Relaxed surfaces of Sr2Ca3V3O13 (P-3)

Miller indices refer to the conventional cell with roughly a = 9.7 Å, c = 7.2 Å. A slab's termination, or an adsorbate's site, needn't be the most stable one. Unless it was free, the lattice is the bulk crystal's, which may come from another functional.

A (0001) slab with H added as an adsorbate (Ca12HO52Sr8V12, net moment 1 μB), relaxed in r2SCAN+U with the first 25 atoms held:
85
Lattice="9.7594 0 0 -4.8797 8.4518 0 0 0 29.8758" pbc="T T F"
Sr -0.043 5.648 6.595
O -0.583 2.743 7.004
O 2.825 6.606 7.011
O -2.189 7.548 6.995
O 1.457 4.417 8.085
O -1.82 4.976 8.113
O 0.343 7.526 8.111
V -1.648 3.236 8.224
V 2.893 5.419 8.215
V -1.249 8.249 8.22
O 3.511 1.477 8.252
O 6.709 2.304 8.269
O 4.395 4.656 8.269
Ca 1.166 2.074 8.532
Ca -3.686 6.414 8.534
Ca 2.525 8.434 8.538
O 0.004 0.004 9.347
O -0.747 2.991 9.67
O 2.663 6.309 9.67
O -1.916 7.603 9.67
Sr 0 5.635 10.025
Sr 4.88 2.817 10.183
O 6.796 0.849 10.538
O 2.217 2.142 10.538
O 5.627 5.461 10.538
O 9.756 0.001 10.872
Ca -1.158 2.058 11.785
Ca 3.681 6.404 11.764
Ca -2.527 8.426 11.769
V 6.068 0.211 11.936
O 0.574 3.971 11.891
V 6.542 5.166 11.943
O -1.713 5.955 11.854
O 1.138 6.963 11.862
O 4.519 0.962 12.047
V 2.021 3.068 11.959
O 6.668 3.447 12.079
O 3.453 4.029 12.094
O 7.058 0.719 13.216
O 1.922 1.927 13.206
O 5.615 5.838 13.193
Sr 0 5.663 13.628
Sr 4.91 2.776 13.775
O 2.929 6.487 14.115
O -2.133 7.721 14.13
O -0.728 2.586 14.224
O 1.438 4.388 15.28
O -1.796 4.988 15.253
V 2.855 5.357 15.376
O 0.374 7.49 15.365
V -1.183 8.224 15.435
O 3.724 1.48 15.532
V -1.642 3.29 15.458
O 4.31 4.468 15.478
Ca 6.068 6.372 15.547
Ca 7.415 0.016 15.555
O 6.619 2.478 15.577
Ca 1.228 2.049 15.667
O -0.012 0.03 16.464
O 2.66 6.307 16.772
O -1.954 7.56 16.795
O -0.706 3.087 16.881
Sr 4.837 2.84 17.363
Sr 0.039 5.625 17.371
O 6.852 0.758 17.729
O 5.729 5.398 17.658
O 2.18 2.206 17.794
O -4.876 8.448 17.985
Ca 3.797 6.373 18.741
Ca 2.313 0.007 18.814
Ca 8.508 2.025 18.81
V 6.146 0.096 19.142
O -1.707 6.056 19.087
O 4.541 0.752 19.174
V 6.57 5.24 19.155
O 1.441 6.858 19.178
O 3.594 4.025 19.321
V 2.117 3.04 19.356
O 6.669 3.506 19.43
O 0.34 3.788 19.42
H 0.157 4.463 20.083
O 5.577 6.075 20.229
O 6.972 0.874 20.403
O 2.327 1.822 20.546
Sr 4.902 2.507 20.822
